Relaxed surfaces of B6Se (R-3m)

Miller indices refer to the conventional cell with roughly a = 6.1 Å, c = 12.3 Å. A slab's termination, or an adsorbate's site, needn't be the most stable one. Unless it was free, the lattice is the bulk crystal's, which may come from another functional.

A (10-11) slab (36 B and 6 Se atoms), relaxed in r2SCAN:
42
Lattice="5.4248 0 0 -1.9935 5.0452 0 0 0 27.3179" pbc="T T F"
Se -0.308 3.899 6.657
B 4.087 0.91 7.522
B 2.727 1.835 7.577
B 2.589 0.153 7.912
B 4.241 2.581 7.912
B -0.173 1.288 8.766
B 2.17 4.733 8.766
B 1.595 1.439 8.851
B 2.679 3.033 8.851
B 2.637 0.194 9.654
B 4.22 2.521 9.654
B 4.17 0.854 10.124
B 2.643 1.892 10.322
Se -0.31 3.9 10.755
Se 4.834 0.402 11.896
B 2.188 2.201 12.056
B 0.664 3.238 12.338
B 0.667 1.59 12.799
B 2.198 3.84 12.799
B 2.205 1.062 13.559
B 3.254 2.604 13.559
B -0.378 2.819 13.759
B 0.671 4.361 13.759
B 0.678 1.583 14.519
B 2.209 3.833 14.519
B 2.211 2.185 14.98
B 0.688 3.222 15.262
Se -1.958 5.021 15.422
Se 3.185 1.523 16.562
B 0.233 3.531 16.996
B -1.294 4.569 17.194
B 2.232 0.184 17.664
B 4.081 2.902 17.664
B 0.196 2.39 18.467
B 1.281 3.984 18.467
B 0.706 0.69 18.552
B 3.049 4.135 18.552
B 2.28 0.225 19.406
B 4.06 2.842 19.406
B 0.149 3.588 19.741
B -1.211 4.513 19.796
Se 3.184 1.524 20.661

A (0001) slab (36 B and 6 Se atoms), relaxed in r2SCAN with the first 14 atoms held:
42
Lattice="6.1015 0 0 -3.0508 5.2841 0 0 0 25.3888" pbc="T T F"
Se 0 3.523 11.075
B 0 1.582 11.334
B -1.68 4.493 11.334
B 1.68 4.493 11.334
B 1.37 0.791 11.985
B 4.731 0.791 11.985
B 3.051 3.702 11.985
Se 3.051 1.761 12.244
B 0 1.078 13.131
B -2.118 4.745 13.131
B 2.118 4.745 13.131
B 0 2.445 14.313
B -0.933 4.062 14.313
B 0.933 4.062 14.313
Se 0 0 6.604
B 1.72 0.993 7.366
B 4.382 0.993 7.366
B 3.051 3.298 7.366
Se 0 3.523 7.514
B 3.051 0.174 7.956
B 1.676 2.555 7.956
B 4.425 2.555 7.956
B 2.112 1.22 9.114
B 3.989 1.22 9.114
B 3.051 2.845 9.114
B 0.925 0.534 10.22
B 5.177 0.534 10.22
B 3.051 4.216 10.22
B -1.342 2.748 15.408
B 1.342 2.748 15.408
B 0 5.072 15.408
Se 3.051 1.761 15.684
B 0 1.909 16.069
B -1.398 4.33 16.069
B 1.398 4.33 16.069
Se 0 0 16.794
B -0.886 3.011 17.146
B 0.886 3.011 17.146
B 0 4.546 17.146
B 3.051 0.795 17.83
B 2.214 2.245 17.83
B 3.888 2.245 17.83

A (11-23) slab (60 B and 10 Se atoms), relaxed in r2SCAN with the first 26 atoms held:
70
Lattice="5.4248 0 0 -1.9935 9.9956 0 0 0 26.0268" pbc="T T F"
B 2.67 2.997 10.754
Se 1.843 1.229 10.908
B 2.662 5.812 11.435
B 2.207 9.123 11.388
B 4.193 3.311 11.469
B 0.658 8.249 11.718
B 4.212 4.978 11.856
B 2.207 7.414 12.138
B 0.677 9.916 12.105
B 2.662 4.103 12.186
Se 5.019 2.001 12.666
B 4.193 0.234 12.82
B 3.257 8.763 12.889
B -0.381 8.872 13.138
B 0.677 7.406 13.207
Se -0.15 5.638 13.361
B 2.207 3.537 13.841
B 2.662 0.225 13.888
B 2.199 7.72 13.922
B 0.658 2.662 14.171
B 2.218 9.386 14.309
B 2.207 1.828 14.591
B 0.677 4.329 14.558
B 0.669 8.512 14.639
Se 3.026 6.41 15.119
B 2.199 4.643 15.273
Se 1.842 7.451 6.968
B -1.322 9.8 7.273
B 4.718 0.639 7.398
Se 1.497 3.33 7.552
B 0.738 1.45 7.987
B 2.665 8.975 8.02
B 0.266 4.934 8.187
B 1.91 0.178 8.264
B 1.462 6.174 8.401
B 3.552 0.22 8.502
B -1.237 8.993 8.905
B 4.656 1.49 9.01
B 4.231 4.679 9.016
B 2.664 3.812 9.213
B 0.742 0.634 9.49
B 2.586 5.561 9.57
B 4.159 3.002 9.719
B 2.644 9.648 9.757
Se -0.174 7.519 9.936
B 4.141 5.864 10.361
B -0.187 4.364 10.482
B 1.629 4.451 10.655
B 3.24 3.189 15.372
B -0.369 3.276 15.545
B 0.728 1.775 15.665
Se 5.043 0.12 16.091
B 0.71 4.638 16.308
B 0.232 7.988 16.269
B 2.283 2.079 16.456
B -1.298 7.005 16.537
B 2.205 3.827 16.814
B 0.639 2.961 17.011
B 0.213 6.149 17.017
B -1.312 8.642 17.122
B 1.317 7.42 17.525
B 3.408 1.466 17.625
B 4.604 2.706 17.839
B 2.959 7.462 17.763
B 4.131 6.19 18.04
B 0.211 8.661 18.006
Se 3.372 4.309 18.475
B 0.151 7.001 18.628
B -1.227 7.836 18.754
Se 3.027 0.189 19.058

A (02-21) slab (48 B and 8 Se atoms), relaxed in r2SCAN:
56
Lattice="6.1015 0 0 -3.0508 8.4367 0 0 0 24.8825" pbc="T T F"
B 3.051 4.366 7.282
Se 0 5.885 7.606
B 2.202 3.042 7.75
B 3.899 3.042 7.75
B -1.625 4.661 8.165
B 1.625 4.661 8.165
B 3.051 5.671 8.552
Se 3.051 7.766 8.997
B 3.051 2.158 9.186
B 1.622 3.31 9.356
B 4.479 3.31 9.356
B 0 7.036 9.46
B 2.095 4.952 9.831
B 4.006 4.952 9.831
B 3.051 0.499 10.132
Se 0 2.329 10.059
B 3.051 3.549 10.318
B -1.381 7.729 10.293
B 1.381 7.729 10.293
B -0.92 5.98 10.535
B 0.92 5.98 10.535
B 2.112 0.244 11.905
B 3.99 0.244 11.905
B -1.361 6.956 11.878
B 1.361 6.956 11.878
B 0 5.739 12.027
B 0 2.476 12.083
Se 3.051 3.468 12.231
Se 3.051 6.429 12.651
B 0 7.421 12.8
B 0 4.158 12.856
B 0.939 1.216 12.977
B 5.162 1.216 12.977
B 1.361 2.941 13.004
B 4.74 2.941 13.004
B -0.92 3.917 14.348
B 0.92 3.917 14.348
B 1.381 2.168 14.589
B 4.72 2.168 14.589
B 3.051 6.348 14.565
B 0 0.962 14.751
Se 0 7.568 14.823
B 2.095 4.945 15.051
B 4.006 4.945 15.051
B 0 2.861 15.422
B -1.622 6.587 15.526
B 1.622 6.587 15.526
B 3.051 7.739 15.696
Se 3.051 2.131 15.885
B 3.051 4.226 16.33
B -1.625 5.236 16.718
B 1.625 5.236 16.718
B -2.202 6.855 17.133
B 2.202 6.855 17.133
Se 0 4.013 17.276
B 3.051 5.531 17.6
